Relaxed crystal structures

Sr2BiRuO6 (C2/m), relaxed in r2SCAN:
{"group": "C2/m", "cell": {"a": 10.013, "b": 5.823, "c": 5.937, "beta": 124.28}, "sites": [["Sr", "4i", 0.2449, 0, 0.7297], ["Bi", "2a", 0, 0, 0], ["Ru", "2d", 0, 0.5, 0.5], ["O", "4i", 0.274, 0, 0.179], ["O", "8j", 0.0551, 0.2645, 0.329]]}

Sr2YRuO6 (P21/c), relaxed in r2SCAN:
{"group": "P2_1/n", "cell": {"a": 5.767, "b": 5.808, "c": 8.169, "beta": 89.64}, "sites": [["Sr", "4e", 0.0077, 0.0339, 0.2507], ["Y", "2c", 0, 0.5, 0], ["Ru", "2b", 0.5, 0, 0], ["O", "4e", 0.3031, 0.2698, 0.0394], ["O", "4e", 0.2681, 0.3002, 0.4625], ["O", "4e", 0.9276, 0.4825, 0.2667]]}

Sr2FeRuO6 (I4/m), relaxed in r2SCAN:
{"group": "I4/m", "cell": {"a": 5.52, "c": 7.899}, "sites": [["Sr", "4d", 0, 0.5, 0.25], ["Fe", "2a", 0, 0, 0], ["Ru", "2b", 0, 0, 0.5], ["O", "4e", 0, 0, 0.2531], ["O", "8h", 0.2833, 0.2216, 0]]}

Sr2CoRuO6 (I4/m), relaxed in r2SCAN:
{"group": "I4/m", "cell": {"a": 5.465, "c": 8.005}, "sites": [["Sr", "4d", 0, 0.5, 0.25], ["Co", "2a", 0, 0, 0], ["Ru", "2b", 0, 0, 0.5], ["O", "4e", 0, 0, 0.2572], ["O", "8h", 0.2797, 0.2214, 0]]}

Sr2NiRuO6 (I4/m), relaxed in r2SCAN:
{"group": "I4/m", "cell": {"a": 5.453, "c": 7.959}, "sites": [["Sr", "4d", 0, 0.5, 0.25], ["Ni", "2a", 0, 0, 0], ["Ru", "2b", 0, 0, 0.5], ["O", "4e", 0, 0, 0.2565], ["O", "8h", 0.2865, 0.2206, 0]]}

Ca2CoRuO6 (P21/c), relaxed in r2SCAN:
{"group": "P2_1/n", "cell": {"a": 5.284, "b": 5.394, "c": 7.516, "beta": 90.18}, "sites": [["Ca", "4e", 0.0115, 0.0512, 0.2486], ["Co", "2c", 0, 0.5, 0], ["Ru", "2b", 0.5, 0, 0], ["O", "4e", 0.2942, 0.2953, 0.0431], ["O", "4e", 0.2981, 0.2927, 0.4582], ["O", "4e", 0.9174, 0.4813, 0.2477]]}

Sr2CoRuO6 (C2/m), relaxed in r2SCAN:
{"group": "C2/m", "cell": {"a": 7.543, "b": 8.005, "c": 5.454, "beta": 133.51}, "sites": [["Sr", "4g", 0, 0.2495, 0], ["Co", "2c", 0, 0, 0.5], ["Ru", "2d", 0, 0.5, 0.5], ["O", "4h", 0, 0.2572, 0.5], ["O", "4i", 0.216, 0, 0.4425], ["O", "4i", 0.2858, 0, 0.0128]]}

Ba2CoRuO6 (I4/mmm), relaxed in r2SCAN:
{"group": "I4/mmm", "cell": {"a": 5.793, "c": 7.679}, "sites": [["Ba", "4d", 0, 0.5, 0.25], ["Co", "2a", 0, 0, 0], ["Ru", "2b", 0, 0, 0.5], ["O", "4e", 0, 0, 0.2425], ["O", "8h", 0.2613, 0.2613, 0]]}

Ba2FeRuO6 (Fm-3m), relaxed in r2SCAN:
{"group": "Fm-3m", "cell": {"a": 8.02}, "sites": [["Ba", "8c", 0.25, 0.25, 0.25], ["Fe", "4a", 0, 0, 0], ["Ru", "4b", 0.5, 0.5, 0.5], ["O", "24e", 0.2541, 0, 0]]}

Ba2CoRuO6 (C2/m), relaxed in r2SCAN:
{"group": "C2/m", "cell": {"a": 9.792, "b": 5.789, "c": 10.032, "beta": 110.73}, "sites": [["Ba", "4i", 0.1258, 0, 0.3881], ["Ba", "4i", 0.2916, 0, 0.8621], ["Co", "2a", 0, 0, 0], ["Co", "2d", 0, 0.5, 0.5], ["Ru", "4i", 0.4049, 0, 0.231], ["O", "4i", 0.1954, 0, 0.1211], ["O", "4i", 0.3958, 0, 0.6283], ["O", "8j", 0.0516, 0.2584, 0.8789], ["O", "8j", 0.1215, 0.2771, 0.6281]]}

Ba2CoRuO6 (P63mc), relaxed in r2SCAN:
{"group": "P6_3mc", "cell": {"a": 5.684, "c": 9.384}, "sites": [["Ba", "2a", 0, 0, 0], ["Ba", "2b", "1/3", "2/3", 0.2635], ["Ru", "2b", "1/3", "2/3", 0.6291], ["Co", "2b", "1/3", "2/3", 0.9029], ["O", "6c", 0.499, 0.501, 0.0186], ["O", "6c", 0.1862, 0.8138, 0.7723]]}
